Relaxed point defects in InScO6Sr4Se2Cu2 (P21/m)

Each is one defect in a periodic cell, named by the atoms that it adds and removes. Nearby atoms may have rearranged, and its site needn't be the most stable one. Unless it was free, the lattice is the bulk crystal's, which may come from another functional.

One O vacancy (Cu16In8O47Sc8Se16Sr32, charge +2), relaxed in r2SCAN:
127
Lattice="-11.6433 0 -0.0062 -5.8217 11.5784 -0.0031 0.0192 0 -15.7308" pbc="T T T"
Cu -10.071 2.937 -15.727
Cu -7.249 5.708 -15.733
Cu -13.088 5.863 -15.729
Cu -15.975 8.725 -15.737
Cu -10.233 8.669 -15.727
Se -11.616 1.426 -14.297
Se -2.933 4.332 -14.308
Se -5.788 7.256 -14.283
Se -8.728 10.174 -14.303
Se -5.857 1.473 -14.244
Se -8.735 4.385 -14.17
Se -11.618 7.219 -14.174
Se -14.501 10.107 -14.235
Sr -11.782 4.244 -13.009
Sr -8.603 7.37 -13.002
Sr -8.707 1.433 -12.853
Sr -5.784 4.337 -12.856
Sr -2.919 1.419 -12.808
Sr -14.572 7.258 -12.826
Sr -11.638 10.136 -12.825
Sr -5.789 10.165 -12.8
O -4.357 5.774 -11.366
O -10.138 0.075 -11.348
O -10.3 3.206 -11.312
O -13.004 5.716 -11.345
O -7.522 5.896 -11.298
O -10.073 8.517 -11.322
O -7.237 8.755 -11.265
O -10.168 11.483 -11.349
O -13.112 11.572 -11.272
O -4.361 2.924 -11.238
O -1.536 2.884 -11.24
O -15.971 8.72 -11.196
O -7.285 2.9 -11.086
O -7.294 11.572 -11.135
In -11.629 1.512 -10.98
In -5.845 7.237 -10.971
In -11.68 7.263 -10.96
O -13.112 8.733 -10.993
In -5.786 1.415 -10.923
Sc -8.637 4.268 -10.896
Sc -2.909 4.346 -10.93
Sc -8.716 10.104 -10.913
Sc -14.564 10.178 -10.863
Sr -2.961 1.368 -9.202
Sr -11.599 4.301 -9.163
Sr -5.678 4.401 -9.171
Sr -14.738 7.17 -9.205
Sr -8.698 7.229 -9.151
Sr -11.544 10.25 -9.197
Sr -5.758 10.299 -9.22
Sr -8.814 1.364 -9.14
O -8.926 4.532 -8.981
O -3.034 4.521 -8.959
O -11.24 6.825 -8.981
O -11.405 1.413 -8.885
O -5.693 6.965 -8.889
O -8.9 10.15 -8.945
O -14.77 10.394 -8.904
O -5.558 1.213 -8.845
O -6.018 4.136 -6.864
O -11.861 9.78 -6.919
O -6.054 9.897 -6.902
O -8.541 1.703 -6.808
O -2.684 1.653 -6.826
O -11.842 4.171 -6.837
O -14.357 7.348 -6.841
O -8.559 7.39 -6.779
Sr -11.68 7.232 -6.597
Sr -11.704 1.584 -6.501
Sr -5.875 1.573 -6.498
Sr -8.628 4.298 -6.543
Sr -2.791 4.282 -6.518
Sr -5.905 7.331 -6.511
Sr -14.446 10.009 -6.527
Sr -8.627 10.027 -6.522
Sc -2.887 1.451 -4.856
Sc -14.527 7.229 -4.853
In -11.636 10.097 -4.853
Sc -8.71 1.465 -4.849
In -5.815 4.341 -4.776
Sc -8.717 7.242 -4.806
In -5.815 10.133 -4.821
O -4.342 0.009 -4.669
In -11.636 4.34 -4.75
O -10.152 0.023 -4.611
O -10.158 5.811 -4.554
O -7.279 0.013 -4.532
O -1.467 0.02 -4.48
O -10.155 2.872 -4.459
O -4.334 2.866 -4.489
O -13.116 5.803 -4.462
O -7.286 5.813 -4.462
O -4.332 5.806 -4.547
O -15.969 8.663 -4.542
O -7.288 2.871 -4.355
O -1.469 2.867 -4.358
O -13.12 8.654 -4.385
O -10.145 8.669 -4.447
O -7.284 8.662 -4.371
Sr -5.816 1.424 -2.952
Sr -14.543 10.133 -2.966
Sr -11.633 1.434 -2.928
Sr -8.726 4.343 -2.923
Sr -2.912 4.335 -2.918
Sr -11.637 7.238 -2.941
Sr -5.805 7.238 -2.93
Sr -8.727 10.131 -2.935
Se -2.935 1.413 -1.462
Se -5.792 10.141 -1.455
Se -8.732 1.438 -1.419
Se -11.651 4.339 -1.371
Se -5.803 4.327 -1.425
Se -14.556 7.247 -1.433
Se -8.721 7.237 -1.372
Se -11.639 10.127 -1.429
Cu -1.439 0 -0.012
Cu -4.442 0.05 -0.002
Cu -4.377 2.814 -0.004
Cu -1.522 2.817 -0.006
Cu -7.305 2.931 -0.012
Cu -10.187 5.789 -0.004
Cu -4.388 5.82 -0.019
Cu -13.101 8.687 -0.019
Cu -7.233 8.761 -0.004
Cu -15.962 11.522 -0.008
Cu -13.1 11.56 -0.013

One O vacancy (Cu16In8O47Sc8Se16Sr32, charge +1, atomic moments summing to 0.5 μB), relaxed in r2SCAN:
127
Lattice="-11.6433 0 -0.0062 -5.8217 11.5784 -0.0031 0.0192 0 -15.7308" pbc="T T T"
Cu -4.427 0.03 -15.723
Cu -4.379 2.819 -15.731
Cu -10.097 2.948 -15.726
Cu -7.264 5.745 -15.727
Cu -13.111 5.812 -15.736
Cu -10.188 8.69 -15.732
Se -11.609 1.457 -14.294
Se -5.871 1.47 -14.259
Se -2.937 4.32 -14.309
Se -11.631 7.233 -14.269
Se -5.808 7.263 -14.283
Se -14.514 10.112 -14.259
Se -8.709 10.175 -14.309
Se -8.739 4.389 -14.189
Sr -11.764 4.294 -12.933
Sr -8.647 7.357 -12.926
Sr -8.715 1.441 -12.833
Sr -2.914 1.43 -12.809
Sr -5.812 4.344 -12.838
Sr -14.547 7.237 -12.809
Sr -11.612 10.113 -12.801
Sr -5.78 10.159 -12.799
O -4.384 5.753 -11.366
O -10.116 0.039 -11.337
O -4.386 2.921 -11.262
O -10.271 3.12 -11.313
O -13.137 5.742 -11.308
O -7.459 5.865 -11.289
O -10.087 8.663 -11.292
O -10.134 11.535 -11.35
O -13.095 11.556 -11.289
O -1.526 2.888 -11.204
O -15.949 8.703 -11.221
O -7.229 8.753 -11.227
O -7.263 11.573 -11.2
O -7.324 2.901 -11.051
O -13.051 8.681 -11.086
In -11.618 1.493 -10.96
In -11.557 7.147 -11.008
In -5.8 1.417 -10.913
Sc -8.688 4.308 -10.895
Sc -2.935 4.331 -10.915
In -5.827 7.237 -10.947
Sc -14.517 10.129 -10.9
Sc -8.697 10.136 -10.9
Sr -8.795 1.317 -9.168
Sr -2.99 1.347 -9.192
Sr -11.615 4.364 -9.167
Sr -5.69 4.438 -9.185
Sr -14.611 7.152 -9.23
Sr -11.535 10.153 -9.224
Sr -5.714 10.269 -9.228
Sr -8.766 7.222 -9.15
O -8.98 4.603 -8.976
O -11.385 1.339 -8.874
O -3.055 4.502 -8.94
O -11.37 6.957 -8.908
O -5.645 6.981 -8.872
O -8.873 10.228 -8.929
O -14.698 10.33 -8.932
O -5.58 1.187 -8.842
O -6.042 4.122 -6.876
O -11.849 9.812 -6.901
O -6.031 9.906 -6.898
O -2.697 1.643 -6.815
O -8.548 1.686 -6.818
O -11.852 4.145 -6.845
O -14.359 7.368 -6.825
O -8.55 7.405 -6.784
Sr -11.704 1.563 -6.512
Sr -5.887 1.551 -6.511
Sr -8.64 4.293 -6.55
Sr -2.799 4.272 -6.517
Sr -11.7 7.274 -6.545
Sr -5.886 7.335 -6.52
Sr -14.427 10.007 -6.537
Sr -8.615 10.048 -6.52
Sc -8.713 1.463 -4.855
Sc -2.889 1.453 -4.845
In -11.642 4.338 -4.761
In -5.824 4.338 -4.792
Sc -14.531 7.229 -4.844
Sc -8.713 7.245 -4.813
In -11.633 10.108 -4.831
In -5.81 10.132 -4.815
O -10.153 0.025 -4.602
O -4.337 0.013 -4.638
O -10.159 5.81 -4.57
O -4.339 5.804 -4.574
O -7.283 0.017 -4.529
O -1.465 0.021 -4.482
O -10.157 2.872 -4.474
O -4.338 2.871 -4.491
O -13.118 5.803 -4.454
O -7.29 5.811 -4.467
O -15.97 8.662 -4.524
O -7.295 2.871 -4.359
O -1.475 2.869 -4.351
O -13.116 8.656 -4.384
O -10.146 8.667 -4.447
O -7.285 8.667 -4.369
Sr -14.545 10.134 -2.961
Sr -11.633 1.439 -2.931
Sr -5.821 1.434 -2.946
Sr -8.73 4.344 -2.93
Sr -2.92 4.333 -2.917
Sr -11.637 7.235 -2.93
Sr -5.809 7.236 -2.933
Sr -8.725 10.133 -2.93
Se -2.938 1.413 -1.454
Se -14.56 7.235 -1.453
Se -5.792 10.143 -1.463
Se -8.737 1.447 -1.431
Se -11.651 4.336 -1.411
Se -5.811 4.341 -1.43
Se -8.721 7.24 -1.412
Se -11.639 10.127 -1.45
Cu -1.413 0.015 -0.005
Cu -1.511 2.835 -0.008
Cu -7.326 2.954 -0.008
Cu -10.187 5.791 -0.009
Cu -4.393 5.83 -0.006
Cu -15.994 8.703 -0.01
Cu -13.101 8.68 -0.01
Cu -7.243 8.748 -0.008
Cu -15.977 11.544 -0.01
Cu -13.103 11.552 -0.011

One Se vacancy (Cu16In8O48Sc8Se15Sr32, charge +2), relaxed in r2SCAN:
127
Lattice="-11.6433 0 -0.0062 -5.8217 11.5784 -0.0031 0.0192 0 -15.7308" pbc="T T T"
Cu -4.422 0.008 -15.727
Cu -4.287 2.818 -15.73
Cu -1.507 2.807 -15.729
Cu -13.147 5.866 -15.734
Cu -4.277 5.876 -15.726
Cu -4.363 8.681 -15.731
Cu -10.207 8.77 -15.732
Cu -7.207 8.772 -15.727
Cu -16.041 11.491 -15.729
Se -2.887 4.339 -14.295
Se -14.521 10.099 -14.282
Se -8.716 10.161 -14.281
Se -11.655 1.41 -14.198
Se -5.805 1.423 -14.184
Se -11.647 7.262 -14.199
Se -5.796 7.271 -14.194
Sr -8.718 1.358 -12.786
Sr -2.886 1.439 -12.757
Sr -11.713 4.338 -12.789
Sr -5.737 4.343 -12.804
Sr -14.525 7.243 -12.762
Sr -8.716 7.324 -12.787
Sr -11.638 10.125 -12.754
Sr -5.817 10.133 -12.748
O -10.13 2.933 -11.456
O -10.13 5.748 -11.465
O -7.303 2.929 -11.361
O -7.303 5.754 -11.362
O -4.326 2.919 -11.312
O -4.323 5.762 -11.32
O -15.986 8.692 -11.282
O -10.152 8.711 -11.296
O -15.975 11.546 -11.3
O -10.166 11.566 -11.284
O -1.463 2.916 -11.184
O -13.104 5.763 -11.189
O -13.12 11.552 -11.158
O -13.097 8.689 -11.117
O -7.297 8.708 -11.147
O -7.276 11.57 -11.117
In -5.827 1.47 -10.959
In -5.825 7.21 -10.956
In -11.599 1.472 -10.931
Sc -8.729 4.342 -10.917
Sc -2.908 4.34 -10.877
In -11.597 7.208 -10.931
Sc -14.559 10.11 -10.856
Sc -8.739 10.149 -10.853
Sr -8.793 1.429 -9.173
Sr -3.035 1.483 -9.204
Sr -11.536 4.343 -9.178
Sr -5.728 4.344 -9.179
Sr -14.675 7.19 -9.211
Sr -8.791 7.244 -9.174
Sr -11.555 10.146 -9.232
Sr -5.731 10.128 -9.229
O -8.869 4.345 -8.957
O -5.642 1.54 -8.875
O -11.319 1.579 -8.868
O -3.112 4.343 -8.915
O -11.316 7.093 -8.869
O -5.638 7.129 -8.874
O -14.776 10.146 -8.9
O -8.958 10.124 -8.897
O -11.853 4.34 -6.853
O -6.064 4.334 -6.851
O -11.903 10.105 -6.91
O -6.082 10.153 -6.907
O -8.52 1.49 -6.794
O -2.694 1.526 -6.824
O -14.334 7.168 -6.832
O -8.52 7.207 -6.795
Sr -11.716 1.474 -6.55
Sr -11.714 7.206 -6.552
Sr -5.911 1.485 -6.531
Sr -8.629 4.341 -6.535
Sr -2.788 4.34 -6.529
Sr -5.912 7.197 -6.531
Sr -14.45 10.123 -6.527
Sr -8.632 10.135 -6.524
Sc -2.892 1.462 -4.859
Sc -14.533 7.222 -4.867
Sc -8.716 1.453 -4.83
In -11.639 4.342 -4.774
In -5.827 4.342 -4.775
Sc -8.715 7.231 -4.83
In -11.647 10.13 -4.84
In -5.826 10.134 -4.838
O -4.338 0.022 -4.603
O -15.98 8.663 -4.61
O -10.16 0.017 -4.542
O -10.16 2.872 -4.505
O -4.339 2.879 -4.51
O -10.16 5.812 -4.509
O -4.34 5.806 -4.519
O -13.125 8.663 -4.45
O -10.158 8.668 -4.54
O -7.296 0.02 -4.413
O -1.484 0.022 -4.444
O -7.293 2.87 -4.388
O -1.473 2.877 -4.386
O -13.117 5.806 -4.39
O -7.293 5.815 -4.387
O -7.294 8.664 -4.415
Sr -11.655 1.418 -2.994
Sr -5.786 1.419 -2.995
Sr -11.653 7.264 -2.995
Sr -5.782 7.266 -2.997
Sr -14.558 10.129 -2.966
Sr -8.735 10.135 -2.962
Sr -8.733 4.341 -2.917
Sr -2.915 4.342 -2.926
Se -2.93 1.406 -1.466
Se -14.556 7.274 -1.476
Se -11.635 10.129 -1.492
Se -5.813 10.13 -1.481
Se -8.733 1.467 -1.353
Se -11.622 4.334 -1.358
Se -5.833 4.349 -1.354
Se -8.743 7.213 -1.36
Cu -10.539 2.539 -0.208
Cu -6.928 2.554 -0.205
Cu -10.54 6.125 -0.205
Cu -6.93 6.151 -0.214
Cu -1.441 0.003 -0.003
Cu -13.045 8.675 -0.01
Cu -13.059 11.491 -0.006

One Sr vacancy (Cu16In8O48Sc8Se16Sr31, charge -2), relaxed in r2SCAN:
127
Lattice="-11.6433 0 -0.0062 -5.8217 11.5784 -0.0031 0.0192 0 -15.7308" pbc="T T T"
Cu -4.348 0.001 -15.72
Cu -13.078 2.894 -15.723
Cu -7.271 2.891 -15.732
Cu -4.351 2.899 -15.728
Se -11.605 1.44 -14.31
Se -5.827 1.447 -14.303
Se -8.712 4.336 -14.3
Se -2.884 4.364 -14.3
Se -11.634 7.237 -14.304
Se -5.81 7.237 -14.298
Se -14.53 10.137 -14.296
Se -8.702 10.111 -14.301
Sr -2.893 1.446 -12.798
Sr -5.82 4.342 -12.797
Sr -11.62 4.353 -12.806
Sr -8.705 7.221 -12.778
Sr -14.524 7.25 -12.781
Sr -11.64 10.127 -12.799
Sr -5.797 10.124 -12.803
Sr -8.701 1.446 -12.605
O -4.339 2.912 -11.36
O -10.146 5.782 -11.359
O -15.967 8.692 -11.36
O -10.156 11.556 -11.363
O -1.453 2.914 -11.315
O -10.198 2.979 -11.314
O -4.315 5.753 -11.321
O -10.136 8.715 -11.328
O -16.024 11.491 -11.305
O -7.27 11.558 -11.285
O -7.229 2.982 -11.232
O -7.294 5.781 -11.215
O -13.118 8.689 -11.231
O -13.05 11.488 -11.235
O -13.091 5.764 -11.139
O -7.266 8.708 -11.15
In -11.586 1.448 -10.895
In -5.831 1.444 -10.869
Sc -2.895 4.307 -10.927
In -11.611 7.245 -10.918
In -5.789 7.224 -10.926
Sc -8.718 10.159 -10.928
Sc -8.735 4.329 -10.816
Sc -14.552 10.144 -10.822
Sr -2.886 1.45 -9.173
Sr -11.59 4.229 -9.226
Sr -5.675 4.31 -9.229
Sr -8.807 7.223 -9.196
Sr -14.629 7.255 -9.199
Sr -11.495 10.151 -9.223
Sr -5.756 10.17 -9.239
O -11.916 1.529 -8.859
O -5.378 1.451 -8.856
O -3.056 4.244 -8.949
O -8.999 4.681 -8.9
O -14.815 9.788 -8.905
O -8.874 10.215 -8.95
O -5.562 7.121 -8.844
O -11.38 7.407 -8.842
O -6.096 4.17 -6.904
O -11.822 4.334 -6.861
O -5.995 10.224 -6.87
O -11.924 10.352 -6.908
O -2.718 1.429 -6.755
O -14.28 6.962 -6.833
O -8.453 7.488 -6.828
O -8.601 1.448 -6.636
Sr -5.969 1.45 -6.608
Sr -8.664 4.07 -6.632
Sr -2.767 4.312 -6.554
Sr -8.587 10.159 -6.558
Sr -14.486 10.409 -6.639
Sr -11.704 1.438 -6.546
Sr -11.726 7.143 -6.535
Sr -5.902 7.284 -6.524
Sc -14.526 7.214 -4.899
Sc -8.707 7.261 -4.893
Sc -2.906 1.444 -4.809
In -11.64 4.338 -4.767
In -5.835 4.323 -4.834
In -11.658 10.15 -4.847
In -5.817 10.137 -4.775
Sc -8.719 1.448 -4.691
O -10.161 5.838 -4.607
O -4.348 5.796 -4.581
O -4.342 8.636 -4.617
O -10.169 8.681 -4.587
O -4.339 0.01 -4.498
O -4.337 2.882 -4.503
O -7.279 5.836 -4.486
O -13.101 8.641 -4.497
O -10.163 0.004 -4.447
O -1.475 0.02 -4.386
O -10.164 2.892 -4.448
O -1.475 2.875 -4.403
O -13.11 5.807 -4.371
O -7.285 8.67 -4.387
O -7.295 0.009 -4.331
O -7.296 2.889 -4.336
Sr -8.727 4.386 -2.953
Sr -5.806 7.227 -2.961
Sr -11.627 7.253 -2.964
Sr -14.549 10.09 -2.96
Sr -11.648 1.447 -2.913
Sr -5.8 1.446 -2.922
Sr -2.926 4.347 -2.939
Sr -8.747 10.124 -2.942
Se -8.731 1.446 -1.474
Se -11.635 4.354 -1.47
Se -5.822 4.358 -1.463
Se -14.562 7.246 -1.484
Se -8.741 7.232 -1.479
Se -11.635 10.116 -1.463
Se -5.806 10.114 -1.469
Se -2.913 1.448 -1.437
Cu -10.179 2.893 -0.016
Cu -13.103 5.791 -0.022
Cu -10.18 5.791 -0.004
Cu -7.287 5.788 -0.004
Cu -4.365 5.794 -0.011
Cu -15.998 8.688 -0.009
Cu -13.106 8.685 -0.006
Cu -10.184 8.682 -0.014
Cu -7.279 8.68 -0.014
Cu -15.995 11.577 -0.013
Cu -13.112 11.576 -0.011
Cu -7.274 11.572 -0.003

One Cu vacancy (Cu15In8O48Sc8Se16Sr32, charge -1), loosely relaxed in r2SCAN:
127
Lattice="-11.6433 0 -0.0062 -5.8217 11.5784 -0.0031 0.0192 0 -15.7308" pbc="T T T"
Cu -4.338 2.888 -15.73
Cu -10.166 5.754 -15.734
Cu -4.332 5.814 -15.728
Cu -15.986 8.692 -15.732
Cu -10.171 8.69 -15.732
Cu -10.164 11.577 -15.73
Se -5.799 1.449 -14.277
Se -11.662 1.466 -14.298
Se -8.693 4.347 -14.275
Se -2.883 4.347 -14.284
Se -11.629 7.224 -14.293
Se -5.822 7.227 -14.279
Se -14.51 10.114 -14.3
Se -8.715 10.129 -14.277
Sr -8.731 1.428 -12.87
Sr -5.789 10.148 -12.864
Sr -2.886 1.452 -12.817
Sr -11.634 4.33 -12.824
Sr -5.805 4.345 -12.81
Sr -14.529 7.249 -12.824
Sr -8.713 7.235 -12.813
Sr -11.637 10.127 -12.821
O -15.972 11.557 -11.351
O -10.15 2.911 -11.337
O -4.328 2.921 -11.316
O -10.149 5.76 -11.324
O -4.334 5.777 -11.321
O -15.975 8.711 -11.342
O -10.155 8.702 -11.323
O -10.151 11.557 -11.323
O -7.287 2.91 -11.203
O -13.108 5.77 -11.186
O -7.286 5.769 -11.153
O -7.289 8.707 -11.206
O -13.109 11.56 -11.192
O -7.289 11.56 -11.189
O -1.472 2.922 -11.134
O -13.104 8.698 -11.143
In -11.623 1.446 -10.972
In -5.8 1.447 -10.954
In -5.803 7.249 -10.953
Sc -8.733 4.33 -10.911
Sc -2.918 4.354 -10.888
In -11.617 7.227 -10.936
Sc -14.556 10.132 -10.92
Sc -8.732 10.13 -10.912
Sr -8.829 1.437 -9.216
Sr -2.994 1.453 -9.21
Sr -11.542 4.32 -9.227
Sr -5.729 4.344 -9.229
Sr -8.818 7.233 -9.216
Sr -14.647 7.26 -9.213
Sr -11.549 10.131 -9.226
Sr -5.729 10.148 -9.226
O -11.385 1.428 -8.873
O -5.567 1.444 -8.862
O -8.927 4.31 -8.931
O -3.124 4.373 -8.914
O -5.566 7.27 -8.861
O -8.922 10.13 -8.931
O -14.764 10.151 -8.939
O -11.369 7.219 -8.85
O -11.89 4.329 -6.885
O -6.065 4.373 -6.888
O -11.89 10.139 -6.879
O -6.049 10.169 -6.868
O -8.532 1.415 -6.806
O -2.686 1.445 -6.806
O -8.516 7.203 -6.821
O -14.336 7.257 -6.815
Sr -11.714 1.436 -6.518
Sr -5.907 1.444 -6.513
Sr -8.624 4.328 -6.53
Sr -2.803 4.339 -6.522
Sr -11.723 7.242 -6.513
Sr -5.901 7.257 -6.517
Sr -14.455 10.138 -6.529
Sr -8.616 10.132 -6.527
Sc -8.714 1.446 -4.823
Sc -2.889 1.452 -4.827
In -11.649 4.333 -4.795
In -5.82 4.354 -4.801
Sc -8.719 7.227 -4.846
Sc -14.533 7.253 -4.837
In -11.651 10.132 -4.786
In -5.826 10.138 -4.767
O -4.338 0.021 -4.576
O -4.336 2.884 -4.562
O -10.165 5.801 -4.572
O -4.336 5.819 -4.57
O -15.987 8.668 -4.554
O -10.163 8.66 -4.569
O -10.159 0.023 -4.536
O -10.156 2.874 -4.549
O -7.305 8.66 -4.451
O -7.294 0.027 -4.399
O -1.476 0.026 -4.4
O -7.286 2.878 -4.449
O -1.467 2.869 -4.392
O -13.118 5.814 -4.431
O -7.295 5.814 -4.407
O -13.122 8.672 -4.395
Sr -11.624 1.429 -2.881
Sr -5.828 1.457 -2.913
Sr -8.727 4.331 -2.92
Sr -2.913 4.345 -2.928
Sr -11.64 7.235 -2.933
Sr -5.824 7.251 -2.917
Sr -8.724 10.128 -2.917
Sr -14.57 10.156 -2.881
Se -2.935 1.447 -1.464
Se -11.638 4.35 -1.47
Se -14.559 7.232 -1.47
Se -8.755 7.227 -1.452
Se -11.617 10.131 -1.467
Se -8.721 1.47 -1.436
Se -5.795 4.353 -1.449
Se -5.823 10.113 -1.432
Cu -1.447 0.001 -0.007
Cu -10.188 2.889 -0.008
Cu -7.277 2.891 -0.005
Cu -1.456 2.882 -0.015
Cu -13.101 5.787 -0.017
Cu -7.279 5.786 -0.009
Cu -13.102 8.694 -0.012
Cu -7.28 8.685 -0.004
Cu -13.117 11.574 -0.01

One Sc vacancy (Cu16In8O48Sc7Se16Sr32, charge -3), relaxed in r2SCAN:
127
Lattice="-11.6433 0 -0.0062 -5.8217 11.5784 -0.0031 0.0192 0 -15.7308" pbc="T T T"
Cu -10.151 0.032 -15.729
Cu -4.33 0.006 -15.726
Cu -1.445 -0.001 -15.728
Cu -4.366 2.931 -15.717
Cu -4.365 5.755 -15.72
Cu -10.15 8.649 -15.731
Cu -15.981 8.684 -15.734
Cu -13.087 8.68 -15.732
Se -8.726 4.347 -14.363
Se -11.63 1.457 -14.317
Se -5.825 1.461 -14.324
Se -2.867 4.34 -14.31
Se -11.627 7.226 -14.316
Se -5.828 7.224 -14.329
Se -8.707 10.108 -14.325
Se -14.527 10.154 -14.338
Sr -2.892 1.47 -12.813
Sr -14.537 7.208 -12.822
Sr -11.621 10.132 -12.83
Sr -5.8 10.124 -12.827
Sr -11.497 4.339 -12.671
Sr -8.709 1.58 -12.639
Sr -6.003 4.341 -12.649
Sr -8.708 7.099 -12.637
O -4.338 2.914 -11.376
O -4.34 5.764 -11.377
O -15.944 8.699 -11.427
O -13.123 8.695 -11.362
O -10.121 11.556 -11.425
O -10.157 8.759 -11.323
O -15.977 11.497 -11.334
O -7.299 11.561 -11.348
O -10.248 2.847 -11.222
O -13.152 5.78 -11.154
O -10.249 5.831 -11.221
O -7.239 8.767 -11.244
O -13.057 11.486 -11.24
O -7.214 2.842 -11.058
O -1.508 2.899 -11.144
O -7.213 5.837 -11.052
In -11.653 1.39 -10.926
In -5.765 1.398 -10.917
Sc -2.947 4.339 -10.891
In -11.656 7.287 -10.928
In -5.765 7.281 -10.915
Sc -14.532 10.126 -10.906
Sc -8.71 10.129 -10.901
Sr -8.82 2.042 -9.296
Sr -11.41 4.337 -9.323
Sr -5.87 4.336 -9.305
Sr -8.822 6.639 -9.296
Sr -2.947 1.437 -9.198
Sr -14.591 7.244 -9.203
Sr -11.5 10.14 -9.214
Sr -5.674 10.112 -9.209
O -3.249 4.343 -8.942
O -14.705 9.851 -8.944
O -8.887 10.405 -8.939
O -11.517 1.296 -8.837
O -5.463 1.306 -8.841
O -11.525 7.381 -8.838
O -5.464 7.383 -8.839
O -9.061 4.341 -8.591
O -11.994 4.341 -6.905
O -6.028 4.351 -6.883
O -6.05 10.072 -6.865
O -11.871 10.195 -6.867
O -8.48 1.369 -6.805
O -2.691 1.577 -6.788
O -14.335 7.107 -6.794
O -8.484 7.315 -6.807
Sr -5.878 1.405 -6.552
Sr -2.866 4.34 -6.617
Sr -5.879 7.269 -6.551
Sr -8.603 10.032 -6.609
Sr -14.424 10.224 -6.612
Sr -11.736 1.476 -6.543
Sr -11.738 7.204 -6.542
Sr -8.612 4.34 -6.358
Sc -8.703 1.434 -4.845
Sc -2.888 1.462 -4.836
In -11.676 4.342 -4.837
In -5.808 4.343 -4.8
Sc -14.532 7.221 -4.842
Sc -8.703 7.25 -4.845
In -11.638 10.133 -4.791
In -5.816 10.129 -4.789
O -10.153 0.016 -4.554
O -4.333 0.028 -4.551
O -10.161 2.88 -4.604
O -10.161 5.804 -4.608
O -15.976 8.656 -4.554
O -10.154 8.667 -4.551
O -4.34 2.873 -4.506
O -4.34 5.811 -4.505
O -7.286 0.021 -4.381
O -1.464 0.029 -4.437
O -7.295 2.877 -4.416
O -1.465 2.866 -4.355
O -13.109 5.819 -4.359
O -7.297 5.807 -4.412
O -13.108 8.656 -4.447
O -7.286 8.664 -4.387
Sr -11.633 1.447 -2.942
Sr -5.809 1.454 -2.928
Sr -8.737 4.341 -2.916
Sr -2.908 4.342 -2.92
Sr -11.633 7.236 -2.941
Sr -5.809 7.231 -2.928
Sr -14.55 10.118 -2.949
Sr -8.727 10.145 -2.947
Se -8.744 1.449 -1.513
Se -2.915 1.455 -1.459
Se -11.6 4.341 -1.506
Se -5.825 4.34 -1.487
Se -14.557 7.232 -1.463
Se -8.739 7.24 -1.516
Se -11.626 10.125 -1.479
Se -5.807 10.138 -1.48
Cu -7.291 0.029 -0.011
Cu -13.057 2.938 -0.011
Cu -10.196 2.86 -0.006
Cu -7.295 2.881 -0.005
Cu -13.051 5.744 -0.009
Cu -10.193 5.831 -0.013
Cu -7.291 5.801 -0.012
Cu -7.294 8.667 -0.004
